Relaxed point defects in Ba2AuP (Fm-3m)

Each is one defect in a periodic cell, named by the atoms that it adds and removes. Nearby atoms may have rearranged, and its site needn't be the most stable one. Unless it was free, the lattice is the bulk crystal's, which may come from another functional.

Au in place of one P atom (Au24Ba46P22, charge -2), relaxed in r2SCAN+rVV10:
92
Lattice="-7.8227 11.734 -3.9113 -11.734 -7.8227 3.9113 7.8227 3.9113 11.734" pbc="T T T"
Ba -9.78 9.764 -1.973
Ba -5.857 9.777 -1.945
P -15.634 3.907 -0.015
Au -11.755 3.932 0.01
P -7.826 3.92 -0.008
Au -3.908 3.919 -0.003
P -11.734 7.794 -0.007
Au -7.827 7.819 -0.002
P -3.925 7.828 0.012
Ba -9.757 -1.956 1.949
Ba -5.863 1.962 1.937
Ba -1.938 1.957 1.937
Ba -13.702 -1.958 1.953
Ba -5.872 -1.955 1.962
Ba -13.703 1.973 1.96
Ba -9.779 1.96 1.951
Ba -13.694 5.869 1.97
Ba -9.774 5.881 1.974
Ba -5.867 5.864 1.951
Ba -1.949 5.853 1.961
Ba -9.794 9.763 1.963
Ba -5.871 9.767 1.956
P -11.754 -3.9 3.879
Au -11.772 0.016 3.896
P -7.811 0.029 3.884
Au -3.878 0.029 3.882
P -0.022 -0.033 3.906
P -11.725 3.9 3.907
Au -7.826 3.913 3.909
P -3.927 3.906 3.902
Au 0.112 3.908 3.885
Au -15.672 4.032 3.931
Au -11.843 7.823 3.932
P -7.807 7.828 3.917
Au -3.909 7.824 3.91
P -0.008 7.835 3.913
P -3.922 11.706 3.936
Au -7.835 -3.904 4.035
Ba -9.824 -5.912 5.815
Ba -9.821 -1.901 5.79
Ba -5.797 -1.867 5.8
Ba -1.96 5.853 5.846
Ba -9.762 1.948 5.872
Ba 1.884 1.865 5.934
Ba -13.706 1.964 5.859
Ba -5.864 1.966 5.864
Ba -1.94 1.972 5.857
Ba -13.646 5.813 5.941
Ba -9.784 5.882 5.861
Ba -5.867 5.87 5.87
Ba 1.959 5.865 5.851
Ba -5.87 9.771 5.884
Ba -1.956 9.773 5.87
Ba -1.977 13.689 5.872
Au 3.922 3.901 7.695
Au -7.824 -3.914 7.823
Au -7.798 -0.121 7.804
P -3.888 0.032 7.825
Au -11.696 3.896 7.838
P -7.809 3.905 7.807
Au -3.907 3.912 7.821
P -0.001 3.94 7.828
Au -7.824 7.817 7.826
P -3.907 7.813 7.829
Au 0.022 7.801 7.81
Au -3.919 11.731 7.822
P 0.019 11.733 7.82
Au -0.011 15.627 7.811
Au -0.034 -0.029 7.853
P -11.715 7.812 7.854
Ba -1.974 -1.958 9.795
Ba -5.821 -1.913 9.827
Ba -9.765 1.938 9.772
Ba -5.878 1.955 9.764
Ba -1.955 1.97 9.794
Ba 1.96 1.955 9.77
Ba 1.964 5.846 9.769
Ba -9.766 5.87 9.779
Ba -5.867 5.874 9.773
Ba -1.951 5.866 9.778
Ba -5.875 9.8 9.786
Ba -1.96 9.778 9.776
Ba 1.956 9.77 9.781
P -7.833 0.005 11.746
Au -3.902 0.019 11.745
P 0.02 0.003 11.713
Au -7.823 3.91 11.733
P -3.931 3.91 11.736
Au 0.006 3.915 11.734
P 3.891 3.907 11.752
Ba -5.876 -1.984 13.689
Ba -1.947 -1.928 13.687

P in place of one Au atom (Au22Ba46P24, charge -2), relaxed in r2SCAN+rVV10:
92
Lattice="-7.8227 11.734 -3.9113 -11.734 -7.8227 3.9113 7.8227 3.9113 11.734" pbc="T T T"
Ba -9.684 9.863 -2.042
Ba -5.963 9.868 -2.043
P 0 0 0
P -15.512 3.917 -0.004
Au -11.758 3.903 0.006
P -7.812 3.917 0.004
Au -3.882 3.877 0.002
P -11.743 7.82 -0.013
Au -7.825 7.842 -0.021
P -3.912 7.821 0.002
Ba -13.708 -1.964 1.946
Ba -9.758 -1.962 1.94
Ba -9.786 1.945 1.948
Ba -1.858 1.867 1.869
Ba -9.789 5.87 1.949
Ba -5.869 5.867 1.945
Ba -9.798 9.76 1.947
Ba -5.856 9.771 1.94
Ba -5.867 -1.971 1.97
Ba -13.694 1.941 1.968
Ba -5.85 1.965 1.963
Ba -13.703 5.883 1.972
Ba -1.964 5.851 1.965
Au -7.852 -3.943 3.915
P -11.732 -3.777 3.911
Au -11.731 -0.02 3.912
P -7.821 0.006 3.918
Au -3.887 -0.006 3.886
Au -15.671 3.91 3.882
P -11.726 3.919 3.909
Au -7.826 3.912 3.905
P -3.913 3.917 3.914
Au 0.003 3.891 3.896
Au -11.736 7.819 3.932
P -7.816 7.816 3.908
Au -3.913 7.821 3.913
P 0 7.823 3.911
P -3.904 11.726 3.909
P 0.005 0.008 4.052
Ba -9.871 -5.956 5.781
Ba -9.768 -1.969 5.878
Ba -5.86 -1.967 5.862
Ba -13.688 1.953 5.857
Ba -9.785 1.95 5.86
Ba -5.868 1.951 5.863
Ba -1.966 1.966 5.85
Ba 1.966 1.97 5.865
Ba -13.701 5.853 5.869
Ba -9.768 5.857 5.882
Ba -5.866 5.872 5.87
Ba -1.949 5.873 5.873
Ba 1.954 5.869 5.877
Ba -5.874 9.789 5.871
Ba -1.966 9.791 5.856
Ba -1.862 13.779 5.953
P -11.739 7.814 7.682
P -7.83 -3.904 7.824
Au -7.821 0.001 7.82
P -3.918 0.006 7.825
Au 0.001 0.004 7.801
Au -11.737 3.931 7.837
P -7.82 3.905 7.819
Au -3.909 3.911 7.828
P -0.008 3.904 7.824
Au -7.847 7.828 7.847
P -3.913 7.816 7.815
Au -0.003 7.842 7.822
P -0.001 11.599 7.822
Au -3.882 11.766 7.818
Au 3.937 3.912 7.851
Ba -5.878 -1.949 9.793
Ba -1.936 -1.938 9.787
Ba 1.969 1.94 9.761
Ba -9.77 1.971 9.768
Ba -5.865 1.955 9.788
Ba -1.945 1.952 9.784
Ba -5.884 5.857 9.77
Ba -1.947 5.877 9.785
Ba 1.96 5.882 9.765
Ba -5.867 9.793 9.763
Ba -1.976 9.785 9.793
Ba 1.974 9.786 9.787
Ba -9.876 5.956 9.865
P -7.822 0.001 11.731
P 0.009 0.002 11.746
Au -7.852 3.945 11.732
P -3.922 3.905 11.729
Au 0.024 3.919 11.727
P 3.778 3.905 11.737
Au -3.909 -0.019 11.754
Ba -5.772 -2.045 13.776
Ba -2.05 -2.042 13.775

Au in place of one P atom (Au24Ba46P22, charge -1, atomic moments summing to 0.3 μB), relaxed in r2SCAN+rVV10:
92
Lattice="-7.8227 11.734 -3.9113 -11.734 -7.8227 3.9113 7.8227 3.9113 11.734" pbc="T T T"
Ba -9.775 9.773 -1.965
Ba -5.858 9.782 -1.945
P -15.646 3.907 -0.012
Au -11.743 3.916 -0.001
P -7.825 3.916 -0.008
Au -3.909 3.921 -0.006
P -11.723 7.805 -0.013
Au -7.829 7.822 0.001
P -3.917 7.821 0.008
Ba -9.782 1.959 1.949
Ba -5.862 1.958 1.944
Ba -1.945 1.965 1.949
Ba -13.67 5.853 1.944
Ba -13.698 -1.956 1.953
Ba -9.762 -1.957 1.959
Ba -5.868 -1.955 1.964
Ba -13.708 1.965 1.958
Ba -9.778 5.879 1.972
Ba -5.867 5.862 1.952
Ba -1.944 5.854 1.959
Ba -9.796 9.766 1.967
Ba -5.866 9.772 1.952
P -11.751 -3.911 3.883
Au -11.759 0.02 3.89
P -7.82 0.021 3.889
Au -3.878 0.027 3.882
P -0.018 -0.024 3.9
P -11.723 3.894 3.908
Au -7.825 3.912 3.91
P -3.927 3.906 3.908
Au 0.124 3.909 3.9
Au -15.653 4.034 3.923
Au -11.855 7.817 3.918
P -7.806 7.824 3.91
Au -3.911 7.819 3.908
P -0.01 7.835 3.911
P -3.914 11.708 3.931
Au -7.821 -3.905 4.031
Ba -9.809 -5.895 5.83
Ba -9.828 -1.895 5.802
Ba -5.799 -1.88 5.801
Ba -1.957 5.85 5.847
Ba 1.886 1.874 5.931
Ba -13.701 1.955 5.861
Ba -9.767 1.95 5.87
Ba -5.868 1.957 5.867
Ba -1.939 1.963 5.853
Ba -13.639 5.8 5.929
Ba -9.789 5.874 5.861
Ba -5.867 5.867 5.868
Ba 1.936 5.876 5.876
Ba -5.871 9.77 5.876
Ba -1.952 9.769 5.87
Ba -1.973 13.686 5.861
Au 3.908 3.897 7.697
Au -7.824 -3.916 7.822
Au -7.814 -0.127 7.809
P -3.894 0.019 7.831
Au -11.71 3.888 7.843
P -7.818 3.906 7.811
Au -3.907 3.907 7.819
P -0.011 3.924 7.834
P -11.718 7.818 7.848
Au -7.826 7.811 7.826
P -3.908 7.813 7.828
Au 0.01 7.813 7.818
Au -3.92 11.732 7.82
P 0.008 11.731 7.821
Au -0.032 -0.033 7.852
Ba -1.968 -1.97 9.781
Ba -5.837 -1.934 9.812
Ba -9.76 1.941 9.772
Ba -5.877 1.948 9.764
Ba -1.96 1.957 9.785
Ba 1.955 1.95 9.768
Ba 1.967 5.845 9.773
Ba -9.771 5.861 9.778
Ba -5.869 5.865 9.776
Ba -1.95 5.862 9.776
Ba -5.879 9.795 9.781
Ba -1.963 9.779 9.777
Ba 1.956 9.775 9.778
P -7.823 0 11.744
Au -3.916 0.011 11.743
P 0.001 0.003 11.721
Au -7.824 3.908 11.732
P -3.92 3.907 11.735
Au 0.006 3.908 11.735
P 3.91 3.903 11.745
Au -11.732 7.809 11.723
Ba -5.878 -1.982 13.684
Ba -1.946 -1.935 13.693
